Relaxed surfaces of Zr2Ru (Fd-3m)

Miller indices refer to the conventional cell with roughly a = 12.3 Å. A slab's termination, or an adsorbate's site, needn't be the most stable one. Unless it was free, the lattice is the bulk crystal's, which may come from another functional.

A (211) slab (40 Ru and 80 Zr atoms), relaxed in r2SCAN with the first 42 atoms held:
120
Lattice="8.7713 0 0 0 21.4852 0 0 0 28.3012" pbc="T T F"
Zr 2.193 6.72 11.923
Zr 2.193 12.091 11.923
Ru 2.193 19.479 11.955
Zr 2.193 3.581 12.564
Ru 6.578 9.599 12.564
Zr 6.578 14.323 12.564
Ru 6.578 19.048 12.564
Zr 2.193 0.442 13.205
Ru 2.193 9.168 13.174
Zr 2.193 16.556 13.205
Zr 4.941 2.232 13.51
Zr 8.216 2.232 13.51
Zr 4.941 7.604 13.51
Zr 8.216 7.604 13.51
Ru 4.913 16.329 13.525
Ru 8.243 16.329 13.525
Zr 0 10.743 13.83
Zr 4.386 10.743 13.83
Ru 0.528 5.156 14.135
Ru 3.858 5.156 14.135
Zr 0.555 13.881 14.151
Zr 3.831 13.881 14.151
Zr 0.555 19.253 14.151
Zr 3.831 19.253 14.151
Zr 6.578 4.929 14.455
Ru 6.578 12.318 14.487
Zr 6.578 21.043 14.455
Ru 2.193 2.437 15.096
Zr 2.193 7.162 15.096
Ru 2.193 11.887 15.096
Zr 6.578 17.904 15.096
Ru 6.578 2.006 15.706
Zr 6.578 9.394 15.737
Zr 6.578 14.765 15.737
Zr 0.555 0.442 16.042
Zr 3.831 0.442 16.042
Zr 0.555 16.556 16.042
Zr 3.831 16.556 16.042
Ru 0.528 9.168 16.057
Ru 3.858 9.168 16.057
Zr 0 3.581 16.362
Zr 4.386 3.581 16.362
Zr 6.578 7.033 7.602
Ru 6.578 2.28 7.926
Zr 2.193 9.317 8.229
Zr 4.851 0.442 8.447
Zr 8.306 0.442 8.447
Zr 0.109 16.823 8.53
Zr 4.277 16.823 8.53
Ru 2.193 1.867 8.582
Zr 0.117 3.577 8.598
Zr 4.269 3.577 8.598
Ru 4.975 8.952 8.703
Ru 8.182 8.952 8.703
Zr 0.569 6.726 9.19
Zr 3.816 6.726 9.19
Zr 0.589 12.047 9.156
Zr 3.797 12.047 9.156
Ru 6.578 5.075 9.271
Zr 6.578 19.229 9.335
Zr 6.578 13.997 9.374
Ru 0.492 19.374 9.436
Ru 3.893 19.374 9.436
Zr 6.578 10.743 10.048
Ru 6.578 16.356 9.975
Zr 2.193 21.341 10.038
Ru 2.193 4.564 10.11
Ru 2.193 17.125 10.114
Zr 6.578 2.236 10.545
Zr 6.578 7.582 10.643
Ru 0.634 2.094 10.922
Ru 3.752 2.094 10.922
Zr 0.571 14.777 10.872
Zr 3.815 14.777 10.872
Zr 0.56 9.385 10.989
Zr 3.826 9.385 10.989
Ru 4.883 12.342 11.373
Ru 8.274 12.342 11.373
Zr 4.6 17.806 11.398
Zr 8.557 17.806 11.398
Zr 4.923 4.857 11.56
Zr 8.234 4.857 11.56
Zr 4.921 21.019 11.567
Zr 8.236 21.019 11.567
Zr 4.949 12.115 16.642
Zr 8.208 12.115 16.642
Zr 4.908 6.732 16.702
Zr 8.249 6.732 16.702
Ru 5.05 19.448 16.71
Ru 8.107 19.448 16.71
Zr 2.193 13.884 17.11
Zr 2.193 19.17 17.075
Ru 2.193 5.264 17.255
Zr 2.193 10.728 17.546
Ru 6.578 16.789 17.609
Zr 6.578 0.448 17.682
Ru 6.578 4.59 17.911
Zr 2.193 7.599 18.236
Ru 2.193 16.336 18.151
Zr 2.193 2.214 18.271
Zr 4.963 9.464 18.488
Zr 8.194 9.464 18.488
Zr 4.938 14.743 18.494
Zr 8.218 14.743 18.494
Ru 4.677 2.136 18.639
Ru 8.48 2.136 18.639
Ru 0.418 12.251 18.984
Ru 3.968 12.251 18.984
Zr 4.49 17.912 19.001
Zr 8.667 17.912 19.001
Ru 6.578 19.632 19
Zr 0.476 4.811 19.155
Zr 3.909 4.811 19.155
Zr 0.496 20.962 19.151
Zr 3.889 20.962 19.151
Zr 6.578 6.594 19.352
Zr 6.578 12.149 19.387
Ru 2.193 19.091 19.741
Zr 6.578 3.102 20.057
Zr 6.578 21.243 20.716

A (511) slab (40 Ru and 80 Zr atoms), relaxed in r2SCAN with the first 47 atoms held:
120
Lattice="8.7713 0 0 -4.3856 22.7885 0 0 0 26.8681" pbc="T T F"
Zr 0.555 1.154 11.376
Zr 3.831 1.154 11.376
Ru 6.578 5.721 11.444
Zr 2.193 19.834 11.825
Ru 2.193 11.16 12.206
Zr -0.555 15.726 12.274
Zr 4.941 15.726 12.274
Zr 6.578 8.232 12.562
Ru 0.528 21.843 12.781
Ru 3.858 21.843 12.781
Zr 2.193 3.584 12.879
Zr 0.555 6.442 12.871
Zr 3.831 6.442 12.871
Ru 6.578 10.957 12.925
Zr 6.578 1.266 13.019
Zr 0 12.66 13.019
Zr 4.386 12.66 13.019
Ru 2.193 14.364 13.113
Zr -0.555 18.878 13.166
Zr 4.941 18.878 13.166
Zr -2.193 21.736 13.159
Ru -0.528 3.478 13.256
Ru 4.913 3.478 13.256
Zr 2.193 17.089 13.476
Zr 0.555 9.594 13.763
Zr 3.831 9.594 13.763
Ru -2.193 14.161 13.831
Zr 6.578 5.486 14.212
Ru 2.193 19.6 14.594
Zr 0.555 1.378 14.662
Zr 3.831 1.378 14.662
Zr -2.193 16.672 14.949
Ru -0.528 7.495 15.168
Ru 4.913 7.495 15.168
Zr 2.193 12.025 15.266
Zr 0.555 14.882 15.259
Zr 3.831 14.882 15.259
Ru -2.193 19.397 15.312
Zr 6.578 9.706 15.406
Zr 0 21.1 15.406
Zr 4.386 21.1 15.406
Ru 6.578 0.016 15.5
Zr 2.193 7.388 15.546
Zr 0.555 4.53 15.553
Zr 3.831 4.53 15.553
Ru -0.528 11.918 15.644
Ru 4.913 11.918 15.644
Zr 0.4 21.627 7.659
Zr 3.986 21.627 7.659
Zr 2.193 14.27 7.757
Zr 2.193 7.062 8.08
Zr 6.578 9.357 8.159
Zr -0.586 12.301 8.21
Zr 4.972 12.301 8.21
Zr 0.2 18.541 8.244
Zr 4.185 18.541 8.244
Zr 6.578 4.961 8.291
Zr -0.397 2.209 8.409
Zr 4.783 2.209 8.409
Ru 0.493 4.975 8.418
Ru 3.893 4.975 8.418
Ru -2.193 20.445 8.404
Ru 2.193 16.635 8.524
Ru 0.512 9.376 8.647
Ru 3.874 9.376 8.647
Zr 2.193 0.221 8.865
Ru 2.193 20.216 8.887
Zr -0.432 15.487 8.977
Zr 4.818 15.487 8.977
Zr 2.193 11.32 9.367
Ru 2.193 2.774 9.699
Zr -0.525 7.2 9.807
Zr 4.911 7.2 9.807
Zr 2.193 22.641 10.121
Ru 6.578 2.435 10.305
Ru 0.45 13.248 10.258
Ru 3.936 13.248 10.258
Zr -2.193 17.861 10.441
Zr -3.824 20.727 10.478
Zr -0.562 20.727 10.478
Ru 2.193 5.935 10.612
Zr -0.08 4.204 10.714
Zr 4.466 4.204 10.714
Ru 0.5 17.724 10.718
Ru 3.886 17.724 10.718
Zr -0.554 10.385 10.774
Zr 4.94 10.385 10.774
Zr -2.193 13.316 10.787
Zr 2.193 15.398 10.762
Zr 2.193 8.565 10.961
Zr 6.578 2.655 15.873
Zr 0.545 18.024 16.231
Zr 3.841 18.024 16.231
Zr -2.193 13.857 16.487
Ru -2.193 22.47 16.485
Zr 0.538 9.771 17.103
Zr 3.847 9.771 17.103
Ru 6.578 5.003 17.16
Zr 2.193 2.194 17.269
Ru -0.529 15.82 17.398
Ru 4.914 15.82 17.398
Ru 6.578 8.474 17.483
Zr 4.952 0.351 17.619
Zr 8.205 0.351 17.619
Ru 2.193 4.942 17.575
Ru -3.781 20.252 17.697
Ru -0.605 20.252 17.697
Zr -0.153 6.735 17.784
Zr 4.539 6.735 17.784
Zr 2.193 20.32 17.785
Zr 0.375 12.951 17.916
Zr 4.01 12.951 17.916
Zr 2.193 15.813 17.864
Zr -2.193 18.013 17.965
Ru 2.193 7.99 18.133
Zr 6.578 11.089 18.347
Zr -0.427 3.59 18.373
Zr 4.813 3.59 18.373
Ru -2.193 13.476 18.913
Zr -2.193 21.861 18.92

A (210) slab (32 Ru and 64 Zr atoms), relaxed in r2SCAN with the first 36 atoms held:
96
Lattice="12.4045 0 0 -6.2022 13.8686 0 0 0 25.9022" pbc="T T F"
Zr 4.652 3.818 10.959
Zr 9.303 5.547 10.967
Zr 1.551 7.277 10.976
Zr 6.202 12.482 10.967
Ru 3.474 11.981 11.134
Zr 7.753 2.765 11.31
Ru 6.575 5.714 11.468
Zr -3.867 10.401 11.661
Zr 0.766 10.401 11.661
Ru 0.373 1.22 11.853
Zr 1.551 4.169 12.012
Ru 3.474 8.822 12.187
Zr 1.551 13.526 12.345
Zr 3.101 1.387 12.354
Zr 10.854 3.116 12.363
Zr 6.202 8.321 12.354
Ru -3.474 7.82 12.521
Zr -1.551 12.473 12.696
Ru 5.829 1.554 12.855
Zr -0.766 6.241 13.047
Zr 3.867 6.241 13.047
Ru 5.829 10.928 13.24
Zr 10.854 0.009 13.398
Ru 8.93 4.661 13.574
Zr 6.202 4.161 13.741
Zr -1.551 9.366 13.732
Zr 3.101 11.095 13.741
Zr -4.652 12.824 13.75
Ru 3.474 3.66 13.908
Zr 1.551 8.313 14.083
Ru 0.373 11.262 14.242
Zr 0.766 2.08 14.434
Zr 8.538 2.08 14.434
Ru 6.575 6.767 14.627
Zr 7.753 9.717 14.785
Ru 3.474 0.501 14.961
Zr 5.526 8.907 7.717
Zr -2.388 9.009 7.689
Ru 5.802 0.333 7.794
Zr 4.823 2.74 8
Zr 2.935 0.158 8.157
Zr -0.012 6.885 8.221
Zr 4.831 12.303 8.173
Zr 7.838 1.78 8.282
Ru 2.645 7.412 8.4
Ru -2.617 6.702 8.633
Zr -4.63 11.167 8.587
Zr 7.037 4.95 8.931
Zr 2.429 4.923 9.004
Ru 0.317 0.183 9.076
Ru 0.368 9.379 9.209
Zr 1.658 12.575 9.28
Zr -0.03 2.829 9.375
Ru 9.638 3.373 9.609
Zr 7.765 8.019 9.633
Zr 3.102 9.759 9.595
Zr -1.532 11.463 9.555
Ru 2.803 2.265 9.654
Zr 4.658 6.941 9.941
Ru 5.779 9.98 9.872
Zr 10.156 0.74 10.202
Zr 5.424 0.659 10.254
Ru -0.312 5.285 10.343
Ru -3.474 12.994 10.517
Zr -1.519 8.323 10.631
Zr 6.116 0.182 15.013
Zr 9.308 6.886 14.963
Zr 4.688 8.636 15.112
Zr 1.579 5.135 15.183
Zr -1.559 4.13 15.537
Ru 2.744 13.282 15.504
Ru -0.314 7.204 15.792
Zr -2.247 11.75 15.815
Zr 5.441 11.814 15.811
Ru 6.191 2.67 16.152
Zr 4.782 5.59 16.221
Zr 3.404 2.712 16.434
Ru 2.797 10.217 16.402
Zr 10.885 0.992 16.504
Ru -2.729 9.05 16.45
Zr 7.896 4.509 16.59
Zr -0.048 9.686 16.709
Ru 0.59 3.039 16.765
Zr -4.526 13.839 16.822
Ru 0.374 12.37 16.933
Zr 2.356 7.545 17.046
Zr 7.241 7.64 17.154
Ru -2.556 6.159 17.267
Zr 7.779 1.209 17.431
Ru 2.573 5.13 17.679
Zr -4.536 10.778 17.786
Zr -0.052 5.456 17.872
Zr 2.961 12.293 17.913
Zr -1.38 13.857 17.852
Zr 4.858 9.715 18.045
Ru 5.807 12.154 18.275

A (111) slab (32 Ru and 64 Zr atoms), relaxed in r2SCAN with the first 34 atoms held:
96
Lattice="8.7713 0 0 0 15.1923 0 0 0 29.3235" pbc="T T F"
Ru 6.578 1.876 13.087
Ru 4.913 4.759 13.087
Ru 8.243 4.759 13.087
Ru 2.193 9.472 13.087
Ru 0.528 12.356 13.087
Ru 3.858 12.356 13.087
Zr 2.193 4.439 13.313
Zr 0.555 7.276 13.313
Zr 3.831 7.276 13.313
Zr 6.578 12.035 13.313
Zr 4.941 14.872 13.313
Zr 8.216 14.872 13.313
Ru 2.193 1.266 13.518
Ru 6.578 8.862 13.518
Zr 0 2.532 14.662
Zr 4.386 2.532 14.662
Zr 6.578 6.33 14.662
Zr 0 10.128 14.662
Zr 4.386 10.128 14.662
Zr 2.193 13.926 14.662
Ru 6.578 3.798 15.806
Ru 2.193 11.394 15.806
Zr 6.578 0.625 16.01
Zr 0.555 5.385 16.01
Zr 3.831 5.385 16.01
Zr 2.193 8.221 16.01
Zr 4.941 12.981 16.01
Zr 8.216 12.981 16.01
Ru 0.528 0.305 16.237
Ru 3.858 0.305 16.237
Ru 2.193 3.189 16.237
Ru 4.913 7.901 16.237
Ru 8.243 7.901 16.237
Ru 6.578 10.785 16.237
Zr 4.477 5.042 7.605
Zr 8.68 5.042 7.605
Zr 2.193 8.819 7.604
Ru 2.193 6.266 8.551
Zr 0.543 0.269 8.808
Zr 3.843 0.269 8.808
Zr 6.578 10.868 8.797
Ru 6.578 13.924 8.805
Zr 2.193 3.106 8.904
Zr 4.972 7.938 8.932
Zr 8.185 7.938 8.932
Ru 6.578 5.557 9.138
Ru 4.894 2.993 9.242
Ru 8.263 2.993 9.242
Ru 0.601 10.244 9.216
Ru 3.785 10.244 9.216
Ru 2.193 13.383 9.243
Zr 6.578 0.621 10.547
Zr 4.926 13.005 10.541
Zr 8.231 13.005 10.541
Zr 0.548 5.345 10.598
Zr 3.838 5.345 10.598
Zr 2.193 8.251 10.608
Zr 2.193 11.416 11.106
Zr 6.578 3.766 11.183
Zr 0.566 2.179 11.483
Zr 3.82 2.179 11.483
Zr 4.961 9.823 11.498
Zr 8.196 9.823 11.498
Zr 2.193 14.59 11.477
Zr 6.578 6.949 11.55
Zr 4.962 2.868 17.837
Zr 8.195 2.868 17.837
Zr 6.578 5.714 17.792
Zr 0.513 10.44 17.771
Zr 3.873 10.44 17.771
Zr 2.193 13.282 17.832
Zr 2.193 1.29 18.161
Zr 0.569 7.219 18.685
Zr 3.817 7.219 18.685
Zr 6.578 8.865 18.734
Zr 6.578 12.109 18.673
Zr 2.193 4.365 18.815
Zr 4.913 14.945 18.761
Zr 8.244 14.945 18.761
Ru 2.193 14.583 20.036
Ru 0.485 2.162 20.06
Ru 3.9 2.162 20.06
Ru 6.578 6.662 20.32
Ru 4.718 10.002 20.329
Ru 8.439 10.002 20.329
Zr 2.193 9.434 20.436
Zr 6.578 1.823 20.495
Zr 4.891 4.641 20.502
Zr 8.266 4.641 20.502
Zr 0.474 12.529 20.467
Zr 3.912 12.529 20.467
Ru 2.193 6.597 20.638
Ru 6.578 13.801 20.568
Zr 4.558 7.694 21.66
Zr 8.599 7.694 21.66
Zr 6.578 11.166 21.661
